Relaxed crystal structures

AcRuO3 (Pnma), relaxed in r2SCAN:
{"group": "Pnma", "cell": {"a": 5.658, "b": 8.091, "c": 5.717}, "sites": [["Ac", "4c", 0.0336, 0.25, 0.9953], ["Ru", "4b", 0, 0, 0.5], ["O", "4c", 0.493, 0.25, 0.0734], ["O", "8d", 0.2846, 0.0398, 0.7157]]}

Ru2TaO6 (P42/mnm), relaxed in r2SCAN:
{"group": "P4_2/mnm", "cell": {"a": 4.674, "c": 9.065}, "sites": [["Ta", "2a", 0, 0, 0], ["Ru", "4e", 0, 0, 0.3293], ["O", "4f", 0.3027, 0.3027, 0], ["O", "8j", 0.2968, 0.2968, 0.3382]]}

RuTaO4 (P-421m), relaxed in r2SCAN:
{"group": "P-42_1m", "cell": {"a": 4.771, "c": 5.877}, "sites": [["Ru", "2c", 0, 0.5, 0.113], ["Ta", "2c", 0, 0.5, 0.6415], ["O", "4e", 0.2893, 0.7893, 0.1323], ["O", "4e", 0.2973, 0.7973, 0.6193]]}

Ru2Ta3O10 (P42/mnm), relaxed in r2SCAN:
{"group": "P4_2/mnm", "cell": {"a": 4.797, "c": 14.735}, "sites": [["Ta", "2a", 0, 0, 0], ["Ru", "4e", 0, 0, 0.2041], ["Ta", "4e", 0, 0, 0.3889], ["O", "4f", 0.3018, 0.3018, 0], ["O", "8j", 0.2902, 0.2902, 0.1968], ["O", "8j", 0.2952, 0.2952, 0.4043]]}

Ru4Ta5O18 (P42/mnm), relaxed in r2SCAN:
{"group": "P4_2/mnm", "cell": {"a": 4.79, "c": 26.442}, "sites": [["Ta", "2a", 0, 0, 0], ["Ru", "4e", 0, 0, 0.1136], ["Ta", "4e", 0, 0, 0.2188], ["Ru", "4e", 0, 0, 0.3357], ["Ta", "4e", 0, 0, 0.438], ["O", "4f", 0.3013, 0.3013, 0], ["O", "8j", 0.2886, 0.2886, 0.1096], ["O", "8j", 0.298, 0.298, 0.2235], ["O", "8j", 0.291, 0.291, 0.3316], ["O", "8j", 0.2945, 0.2945, 0.4467]]}

Ru3Ta4O14 (P42/mnm), relaxed in r2SCAN:
{"group": "P4_2/mnm", "cell": {"a": 4.79, "c": 20.744}, "sites": [["Ru", "2a", 0, 0, 0], ["Ta", "4e", 0, 0, 0.1479], ["Ru", "4e", 0, 0, 0.283], ["Ta", "4e", 0, 0, 0.4251], ["O", "4f", 0.3097, 0.3097, 0], ["O", "8j", 0.2931, 0.2931, 0.1411], ["O", "8j", 0.2923, 0.2923, 0.2879], ["O", "8j", 0.295, 0.295, 0.4253]]}

Ru4Ta3O14 (P42/mnm), relaxed in r2SCAN:
{"group": "P4_2/mnm", "cell": {"a": 4.733, "c": 20.761}, "sites": [["Ta", "2a", 0, 0, 0], ["Ru", "4e", 0, 0, 0.1399], ["Ta", "4e", 0, 0, 0.2907], ["Ru", "4e", 0, 0, 0.4265], ["O", "4f", 0.2991, 0.2991, 0], ["O", "8j", 0.2902, 0.2902, 0.1448], ["O", "8j", 0.2981, 0.2981, 0.2836], ["O", "8j", 0.294, 0.294, 0.4304]]}

Ru2Nb3O10 (P42/mnm), relaxed in SCAN:
{"group": "P4_2/mnm", "cell": {"a": 4.804, "c": 14.622}, "sites": [["Nb", "2a", 0, 0, 0], ["Ru", "4e", 0, 0, 0.2048], ["Nb", "4e", 0, 0, 0.3884], ["O", "4f", 0.3024, 0.3024, 0], ["O", "8j", 0.2884, 0.2884, 0.1977], ["O", "8j", 0.297, 0.297, 0.4028]]}

Ru2Ta3O10 (P42/mnm), relaxed in r2SCANh:
{"group": "P4_2/mnm", "cell": {"a": 4.782, "c": 14.771}, "sites": [["Ta", "2a", 0, 0, 0], ["Ru", "4e", 0, 0, 0.2032], ["Ta", "4e", 0, 0, 0.389], ["O", "4f", 0.3018, 0.3018, 0], ["O", "8j", 0.2919, 0.2919, 0.1965], ["O", "8j", 0.2953, 0.2953, 0.4048]]}

Ru2Nb3O10 (P42/mnm), relaxed in r2SCANh:
{"group": "P4_2/mnm", "cell": {"a": 4.794, "c": 14.645}, "sites": [["Nb", "2a", 0, 0, 0], ["Ru", "4e", 0, 0, 0.2041], ["Nb", "4e", 0, 0, 0.3884], ["O", "4f", 0.3018, 0.3018, 0], ["O", "8j", 0.2898, 0.2898, 0.1972], ["O", "8j", 0.2966, 0.2966, 0.4035]]}

Ru2Nb3O10 (P42/mnm), relaxed in r2SCAN:
{"group": "P4_2/mnm", "cell": {"a": 4.81, "c": 14.636}, "sites": [["Nb", "2a", 0, 0, 0], ["Ru", "4e", 0, 0, 0.2049], ["Nb", "4e", 0, 0, 0.3885], ["O", "4f", 0.302, 0.302, 0], ["O", "8j", 0.2882, 0.2882, 0.1976], ["O", "8j", 0.2968, 0.2968, 0.4028]]}

Ru3Nb4O14 (P42/mnm), relaxed in SCAN:
{"group": "P4_2/mnm", "cell": {"a": 4.788, "c": 20.661}, "sites": [["Ru", "2a", 0, 0, 0], ["Ru", "4e", 0, 0, 0.2823], ["Nb", "4e", 0, 0, 0.1501], ["Nb", "4e", 0, 0, 0.4245], ["O", "4f", 0.3072, 0.3072, 0], ["O", "8j", 0.2898, 0.2898, 0.2874], ["O", "8j", 0.2948, 0.2948, 0.142], ["O", "8j", 0.2967, 0.2967, 0.4262]]}

Ru2Nb3O10 (Pna21), relaxed in r2SCAN:
{"group": "Pna2_1", "cell": {"a": 9.624, "b": 14.627, "c": 4.81}, "sites": [["Ru", "4a", 0.1237, 0.0509, 0], ["Ru", "4a", 0.1262, 0.4571, 0.0011], ["Nb", "4a", 0.115, 0.6384, 0.9872], ["Nb", "4a", 0.1249, 0.2392, 0.0002], ["Nb", "4a", 0.1354, 0.8602, 0.0133], ["O", "4a", 0.0154, 0.1534, 0.2113], ["O", "4a", 0.0163, 0.5517, 0.2131], ["O", "4a", 0.024, 0.9463, 0.2091], ["O", "4a", 0.026, 0.7515, 0.1992], ["O", "4a", 0.0298, 0.3483, 0.1989], ["O", "4a", 0.2214, 0.3472, 0.8051], ["O", "4a", 0.2245, 0.7484, 0.803], ["O", "4a", 0.2303, 0.5548, 0.7859], ["O", "4a", 0.2295, 0.9501, 0.7945], ["O", "4a", 0.232, 0.1527, 0.7877]]}
